Relaxed surfaces of WTe3O12 (P-1)

Miller indices refer to the conventional cell with roughly a = 5.1 Å, b = 5.3 Å, c = 7.3 Å, alpha = 86.5°, beta = 90.0°, gamma = 90.0°. A slab's termination, or an adsorbate's site, needn't be the most stable one. Unless it was free, the lattice is the bulk crystal's, which may come from another functional.

A (001) slab (24 O, 6 Te and 2 W atoms), relaxed in r2SCAN with the first 12 atoms held:
32
Lattice="4.9934 0 0 0.0013 5.2316 0 0 0 27.8506" pbc="T T F"
W 0.006 0.466 11.458
Te 2.503 3.082 11.458
O 1.545 1.492 11.86
O 0.968 4.113 11.874
O 4.425 0.574 13.264
O 3.157 3.194 13.265
O 0.935 2.311 14.586
O 1.581 4.926 14.589
Te 0.009 0.699 15.066
Te 2.506 3.314 15.066
O 3.431 1.703 15.543
O 4.077 4.317 15.545
O 1.158 1.835 7.164
O 1.794 4.361 7.24
Te 0.079 0.196 7.748
Te 2.523 2.818 8.02
O 3.397 1.188 8.303
O 4.194 3.645 8.266
O 0.583 0.348 9.577
O 1.745 2.988 9.701
O 4.013 2.028 10.988
O 3.471 4.649 11.002
O 0.605 0.82 16.831
O 1.858 3.437 16.865
O 4.113 2.515 18.165
O 3.55 5.135 18.161
Te 2.59 3.562 18.642
W 0.019 0.947 18.895
O 1.58 2.015 19.106
O 1.082 4.62 19.155
O 3.255 3.643 20.392
O 4.355 1.068 20.462

A (001) slab (24 O, 6 Te and 2 W atoms), relaxed in r2SCAN with the first 12 atoms held:
32
Lattice="4.9934 0 0 0.0013 5.2316 0 0 0 27.8506" pbc="T T F"
W 0.006 0.466 11.458
Te 2.503 3.082 11.458
O 1.545 1.492 11.86
O 0.968 4.113 11.874
O 4.425 0.574 13.264
O 3.157 3.194 13.265
O 0.935 2.311 14.586
O 1.581 4.926 14.589
Te 0.009 0.699 15.066
Te 2.506 3.314 15.066
O 3.431 1.703 15.543
O 4.077 4.317 15.545
O 1.162 1.838 7.158
O 1.8 4.368 7.248
Te 0.076 0.197 7.746
Te 2.523 2.818 8.022
O 3.396 1.189 8.317
O 4.198 3.641 8.261
O 0.581 0.348 9.575
O 1.745 2.989 9.701
O 4.013 2.028 10.989
O 3.471 4.649 11.002
O 0.597 0.824 16.833
O 1.856 3.437 16.859
O 4.102 2.545 18.199
O 3.517 5.165 18.182
Te 2.567 3.582 18.641
W 4.984 0.979 18.906
O 1.581 2.014 19.1
O 1.032 4.624 19.108
O 3.11 3.697 20.429
O 4.384 1.066 20.494

A (1-11) slab (96 O, 24 Te and 8 W atoms), relaxed in r2SCAN with the first 46 atoms held:
128
Lattice="8.7844 0 0 -3.6672 13.5308 0 0 0 27.4278" pbc="T T F"
O 5.833 5.912 11.535
O -0.393 12.678 11.535
O 3.533 4.46 11.779
O -2.693 11.225 11.779
O 6.162 3.282 12.198
O -0.064 10.047 12.198
O 3.857 1.883 12.313
O 6.415 8.649 12.313
O 1.361 2.966 12.54
O 3.919 9.731 12.54
W 5.673 1.537 12.747
Te 6.952 4.919 12.747
W -0.553 8.302 12.747
Te 0.726 11.685 12.747
O 1.2 0.108 12.953
O 3.758 6.873 12.953
O 7.488 1.19 13.18
O 1.262 7.956 13.18
O -1.042 6.557 13.295
O 1.516 13.322 13.295
O 1.586 5.379 13.714
O 4.145 12.145 13.714
O -0.714 3.927 13.958
O 1.845 10.692 13.958
O 5.683 5.064 14.148
O -0.543 11.829 14.148
Te 8.647 0.23 14.333
Te 1.142 3.612 14.333
Te 2.421 6.995 14.333
Te 3.701 10.378 14.333
O 5.385 2.161 14.517
O -0.841 8.926 14.517
O 2.998 3.298 14.707
O 5.556 10.063 14.707
O 0.698 1.845 14.951
O 3.256 8.611 14.951
O 3.326 0.668 15.37
O 5.885 7.433 15.37
O 3.58 6.034 15.485
O -2.646 12.8 15.485
O 7.31 0.352 15.712
O 1.084 7.117 15.712
Te 4.117 2.305 15.919
W 5.396 5.688 15.919
Te -2.109 9.071 15.919
W -0.83 12.453 15.919
O 5.915 8.105 6.752
O 4.443 3.779 7.175
O -1.678 10.447 7.359
O 3.379 0.897 7.64
O 0.048 3.534 7.776
O 2.468 10.354 7.791
Te -0.865 12.08 7.953
Te 4.437 2.259 8.143
Te 5.584 5.693 8.08
Te -1.911 8.698 8.148
O 8.573 0.603 8.196
O 6.178 1.684 8.225
O 2.378 7.392 8.218
O -0.067 8.476 8.257
O 6.654 4.443 8.969
O 0.26 5.898 9.039
O 6.53 7.046 9.082
O 0.41 11.42 9.104
O 2.778 12.708 9.051
W -0.216 4.088 9.356
O 4.182 5.576 9.367
W 2.324 10.879 9.399
O -2.101 12.377 9.351
Te 1.127 7.521 9.538
Te 7.372 0.745 9.56
O -2.205 9.59 9.788
O 4.145 2.735 9.904
O 1.633 3.752 9.932
O 4.134 10.544 9.955
O 8.021 2.441 10.16
O 1.741 9.232 10.156
O 1.939 1.208 10.522
O 4.413 8.008 10.549
O 2.132 6.541 10.882
O 4.701 13.307 10.9
O 6.029 0.969 10.972
O -0.19 7.733 10.99
Te 2.679 2.86 11.182
Te 3.979 6.227 11.166
Te 5.237 9.627 11.166
Te -2.238 12.989 11.169
O -0.612 4.785 11.359
O 1.953 11.559 11.373
O 0.947 4.296 16.19
O 3.455 10.937 16.248
O 7.2 5.395 16.432
O 1 12.127 16.371
O 4.924 3.955 16.46
O -1.302 10.701 16.486
O 7.703 2.733 16.59
O 5.237 1.376 17.158
O 1.241 9.527 17.16
O -0.995 8.107 17.251
Te 7.101 1.116 17.431
O 2.93 2.408 17.363
Te 0.827 7.694 17.436
O 5.501 9.089 17.374
Te -0.457 4.309 17.49
Te 2.128 11.259 17.605
O 5.072 6.297 17.733
O -1.109 13.075 17.708
O 0.127 0.816 18.002
O 2.846 4.905 18.213
O 5.439 11.601 18.191
O 2.935 12.944 18.221
O 0.24 6.039 18.25
O 2.412 7.604 18.458
O 6.763 3.7 18.742
W 2.444 3.248 18.991
O 0.606 3.596 18.959
W 5.005 10.004 18.965
O 3.166 10.418 18.999
O 0.781 11.512 18.975
O 6.989 2.373 19.106
Te -2.375 13.283 19.082
Te 3.867 6.415 19.176
O 2.115 1.429 19.596
O 4.56 8.169 19.573
O 0.591 10.141 19.924
O 3.302 3.621 20.425
O 5.908 10.272 20.392
O 0.223 10.459 21.03

A (-111) slab (48 O, 12 Te and 4 W atoms), relaxed in r2SCAN with the first 24 atoms held:
64
Lattice="7.2331 0 0 -3.444 7.9324 0 0 0 27.6396" pbc="T T F"
O 0.364 3.308 12.112
O 1.643 0.965 12.301
O -0.525 5.89 12.282
Te -0.168 1.5 12.502
W 3.448 1.5 12.502
O 5.254 2.034 12.704
O 3.978 5.042 12.722
O 3.088 7.624 12.893
O 3.766 0.06 13.698
O 1.64 5.596 13.941
O 2.966 2.622 13.957
Te -0.166 6.216 14.145
Te 3.45 6.216 14.145
O 0.145 1.878 14.334
O -1.973 6.837 14.349
O -0.655 4.439 14.592
O 3.813 4.808 15.397
O 5.091 2.465 15.587
O 2.923 7.39 15.568
W -0.337 3 15.788
Te 3.28 3 15.788
O 1.469 3.534 15.989
O 0.193 6.542 16.008
O 2.747 1.192 16.179
O 2.031 3.07 7.018
O 5.068 3.324 6.963
O 3.48 0.779 7.463
Te 0.096 3.263 7.57
O -0.153 1.473 7.85
O -2.774 6.844 7.833
Te 3.653 2.711 7.921
O 2.041 7.41 8.855
O 3.283 4.285 8.988
W -3.301 7.841 9.107
Te 3.749 0.053 9.317
O 4.433 1.915 9.421
O 0.507 3.57 9.394
O 1.908 0.605 9.518
O -0.256 6.127 9.479
O 4.089 6.491 10.446
O -1.776 4.151 10.572
O -0.43 1.118 10.688
Te 0.021 4.734 10.881
Te 3.63 4.721 10.863
O 1.819 5.351 11.029
O 3.97 0.231 11.174
O 3.104 2.96 11.337
O -0.02 1.599 16.979
O -2.148 6.994 16.96
O -0.849 4.095 17.241
Te -0.389 7.713 17.424
Te 3.357 7.733 17.453
O 4.912 0.454 17.684
O 3.615 3.185 17.679
O 2.717 6.268 18.448
O 1.312 4.197 18.645
O 1.886 0.928 18.769
O -0.049 6.427 18.863
W 3.144 4.454 18.975
Te -0.519 4.593 19.036
O 4.898 5.15 19.031
O 0.755 0.262 19.144
O -0.6 3.593 20.495
O 3.14 3.865 20.555
